Relaxed structures from a DFT study of a free-standing (111) film of 5 cation layers cut from monoclinic (P21/c) HfO2; with 4 H2O taken up on each face per 49 Å² cell

They can include metastable forms, forms that only their symmetry keeps from distorting, and reference structures, such as a clean host or a free molecule. Many lattices were held, and may come from another functional. Learned potentials proposed many of the starting structures, and made any amorphous part.

A film (16 H, 20 Hf and 48 O atoms), relaxed in r2SCAN+rVV10:
84
Lattice="7.2621 0 0 -3.1046 6.6914 0 0 0 30.3" pbc="T T F"
H 4.046 0.079 7.008
H 4.185 1.618 7.032
O 4.686 0.796 7.141
H 3.404 4.907 7.119
H 0.862 2.794 7.226
O 1.702 2.281 7.335
H 2.429 2.939 7.281
H -1.474 3.648 7.509
O 3.866 4.213 7.604
H -1.828 5.794 7.709
O -0.596 3.456 7.881
O -1.104 6.14 8.249
H -0.476 1.948 8.287
O 1.649 5.346 8.701
O -0.304 1.07 8.758
O 3.56 2.045 9.186
Hf 1.733 1.165 9.421
Hf 5.04 0.566 9.474
Hf 3.209 4.145 9.619
Hf -0.144 4.626 9.56
O 1.283 3.156 10.03
O 5.19 4.282 10.184
O 0.064 6.564 10.435
O 3.022 5.924 10.69
O 5.514 1.653 11.162
O 1.105 0.965 11.402
O 3.26 3.349 11.643
O -0.111 4.359 11.797
Hf 5.236 3.411 12.144
Hf 1.383 2.924 12.278
Hf 6.499 0.248 12.413
Hf -0.476 6.435 12.504
O -2.365 5.49 12.861
O 1.498 6.531 13.029
O -0.463 2.204 13.265
O 2.347 1.482 13.532
O 1.841 3.955 13.975
O 4.651 3.241 14.205
O -0.406 5.571 14.447
O 3.454 6.653 14.634
Hf 1.563 5.686 15.004
Hf -2.314 5.195 15.07
Hf 2.811 2.533 15.231
Hf 6.196 2.043 15.297
O 4.305 1.076 15.667
O 0.903 2.157 15.854
O 3.107 4.487 16.096
O -1.344 3.773 16.325
O -1.85 6.246 16.769
O 0.96 5.524 17.035
O 6.261 1.197 17.272
O 2.862 2.238 17.44
Hf 0.973 1.293 17.797
Hf 4.364 0.788 17.888
Hf -0.886 4.804 18.022
Hf 2.523 4.317 18.157
O 0.607 3.369 18.503
O 4.499 4.38 18.658
O 2.496 0.071 18.899
O 2.246 6.075 19.139
O 4.735 1.804 19.611
O 0.433 1.163 19.865
O 2.569 3.447 20.116
O -0.787 4.572 20.271
Hf 0.641 3.101 20.741
Hf 4.55 3.583 20.681
Hf 5.823 0.47 20.827
Hf -1.236 6.562 20.88
O 4.199 5.682 21.117
O 0.801 6.656 21.543
O 6.11 2.382 21.599
H 0.973 5.778 22.015
O 1.603 1.589 22.05
O 1.091 4.271 22.42
H 2.33 1.938 22.585
O 3.889 3.507 22.695
H 1.968 4.079 22.794
H -1.933 4.787 23.022
O -1.206 5.445 22.969
H -0.366 4.932 23.076
O 6.178 0.246 23.16
H 4.354 2.815 23.179
H 6.81 0.969 23.292
H 3.582 6.12 23.272

A film (16 H, 20 Hf and 48 O atoms), relaxed in r2SCAN+rVV10:
84
Lattice="7.2621 0 0 -3.1046 6.6914 0 0 0 30.6" pbc="T T F"
H 4.061 0.058 7.006
H 4.182 1.599 7.028
O 4.692 0.783 7.14
H 3.409 4.908 7.122
H 0.868 2.787 7.223
O 1.709 2.274 7.331
H 2.435 2.932 7.277
H -1.46 3.644 7.499
O 3.881 4.22 7.606
H -1.834 5.776 7.722
O -0.584 3.451 7.874
H -0.47 1.945 8.285
O -1.105 6.129 8.252
O 1.655 5.338 8.699
O -0.299 1.068 8.758
O 3.566 2.037 9.182
Hf 1.739 1.157 9.419
Hf 5.047 0.558 9.472
Hf 3.216 4.137 9.618
Hf -0.137 4.618 9.558
O 1.291 3.148 10.029
O 5.198 4.267 10.181
O 0.072 6.555 10.434
O 3.034 5.917 10.685
O 5.516 1.641 11.163
O 1.113 0.956 11.401
O 3.267 3.344 11.642
O -0.103 4.349 11.797
Hf 5.244 3.4 12.141
Hf 1.392 2.915 12.277
Hf 6.507 0.237 12.411
Hf -0.468 6.425 12.503
O -2.356 5.48 12.859
O 1.508 6.516 13.027
O -0.455 2.193 13.262
O 2.36 1.474 13.527
O 1.845 3.944 13.977
O 4.66 3.231 14.203
O -0.399 5.566 14.449
O 3.462 6.641 14.633
Hf 1.571 5.674 15.007
Hf -2.306 5.184 15.068
Hf 2.821 2.522 15.23
Hf 6.204 2.032 15.292
O 4.314 1.065 15.666
O 0.914 2.139 15.847
O 3.118 4.473 16.095
O -1.329 3.764 16.321
O -1.85 6.226 16.774
O 0.971 5.512 17.039
O 6.269 1.197 17.266
O 2.87 2.225 17.441
Hf 0.982 1.278 17.786
Hf 4.38 0.778 17.89
Hf -0.882 4.783 18.026
Hf 2.534 4.304 18.161
O 0.612 3.354 18.506
O 4.514 4.35 18.668
O 2.512 0.052 18.891
O 2.29 6.072 19.123
O 4.746 1.788 19.621
O 0.433 1.136 19.85
O 2.566 3.463 20.12
O -0.776 4.552 20.307
Hf 0.648 3.067 20.741
Hf 4.554 3.559 20.708
Hf 5.843 0.447 20.827
Hf -1.216 6.561 20.862
O 4.241 5.654 21.157
O 0.842 6.601 21.5
O 6.124 2.354 21.625
O 1.677 1.578 22.023
H 0.997 5.712 21.961
H 2.488 2.05 22.377
O 1.025 4.236 22.447
O 3.668 3.157 22.572
H 1.883 4.026 22.853
H -0.342 4.966 23.071
O -1.089 5.632 23.093
O 6.225 0.181 23.156
H 4.329 2.855 23.203
H 3.822 6.198 23.151
H 6.663 1.036 23.289
H -0.727 6.373 23.594

A film (16 H, 20 Hf and 48 O atoms), relaxed in r2SCAN+rVV10:
84
Lattice="7.2621 0 0 -3.1046 6.6914 0 0 0 30.3" pbc="T T F"
H 3.798 0.951 6.976
H -0.667 4.108 7.012
H 1.686 6.455 7.058
O 4.723 0.732 7.158
H 0.947 2.83 7.323
H 2.516 2.937 7.317
O 1.783 2.28 7.368
H 4.638 3.696 7.591
O 3.869 4.274 7.693
O -0.446 3.558 7.768
H -2.025 5.758 7.883
H -0.493 1.882 8.128
O -1.223 6.116 8.31
O 1.647 5.365 8.741
O -0.333 1.145 8.76
O 3.555 2.028 9.235
Hf 1.729 1.174 9.443
Hf 5.035 0.585 9.511
Hf 3.199 4.16 9.648
Hf -0.153 4.637 9.582
O 1.278 3.165 10.055
O 5.21 4.208 10.196
O 0.06 6.547 10.459
O 3.088 5.956 10.685
O 5.488 1.635 11.219
O 1.113 0.973 11.427
O 3.257 3.384 11.681
O -0.11 4.354 11.832
Hf 5.241 3.405 12.174
Hf 1.39 2.924 12.307
Hf 6.509 0.243 12.444
Hf -0.467 6.429 12.535
O -2.352 5.487 12.888
O 1.514 6.492 13.048
O -0.455 2.192 13.297
O 2.373 1.482 13.55
O 1.832 3.937 14.02
O 4.66 3.236 14.238
O -0.4 5.579 14.483
O 3.462 6.64 14.665
Hf 1.573 5.674 15.036
Hf -2.303 5.187 15.102
Hf 6.206 2.032 15.328
Hf 2.82 2.522 15.263
O 4.317 1.066 15.696
O 0.916 2.131 15.883
O 3.118 4.474 16.128
O -1.324 3.766 16.352
O -1.847 6.229 16.808
O 0.971 5.514 17.068
O 6.269 1.192 17.306
O 2.872 2.224 17.472
Hf 0.984 1.279 17.829
Hf 4.375 0.776 17.921
Hf -0.875 4.79 18.055
Hf 2.534 4.304 18.19
O 0.62 3.355 18.535
O 4.512 4.358 18.689
O 2.508 0.056 18.932
O 2.263 6.063 19.168
O 4.742 1.787 19.649
O 0.443 1.148 19.899
O 2.579 3.439 20.15
O -0.776 4.555 20.304
Hf 4.562 3.567 20.714
Hf 0.653 3.085 20.773
Hf 5.834 0.454 20.86
Hf -1.224 6.547 20.914
O 4.211 5.667 21.153
O 6.123 2.366 21.633
O 0.814 6.634 21.574
H 0.985 5.756 22.047
O 1.625 1.577 22.078
O 1.097 4.252 22.458
H 2.356 1.934 22.602
O 3.893 3.474 22.724
H 1.973 4.061 22.835
O -1.195 5.428 23.003
H -1.92 4.769 23.056
H -0.354 4.915 23.109
O 6.189 0.239 23.193
H 4.368 2.789 23.208
H 6.795 0.985 23.324
H 3.618 6.131 23.311
